Relaxed crystal structures

Pt4Cu3Si (I4/mmm), relaxed in r2SCAN:
{"group": "I4/mmm", "cell": {"a": 3.986, "c": 13.52}, "sites": [["Pt", "8g", 0, 0.5, 0.1192], ["Cu", "2a", 0, 0, 0], ["Cu", "4e", 0, 0, 0.2486], ["Si", "2b", 0, 0, 0.5]]}

TbPt2CuGa2 (Cmmm), relaxed in r2SCAN:
{"group": "Cmmm", "cell": {"a": 5.27, "b": 9.018, "c": 4.263}, "sites": [["Tb", "2a", 0, 0, 0], ["Pt", "4i", 0, 0.3332, 0], ["Cu", "2c", 0.5, 0, 0.5], ["Ga", "4f", 0.25, 0.25, 0.5]]}
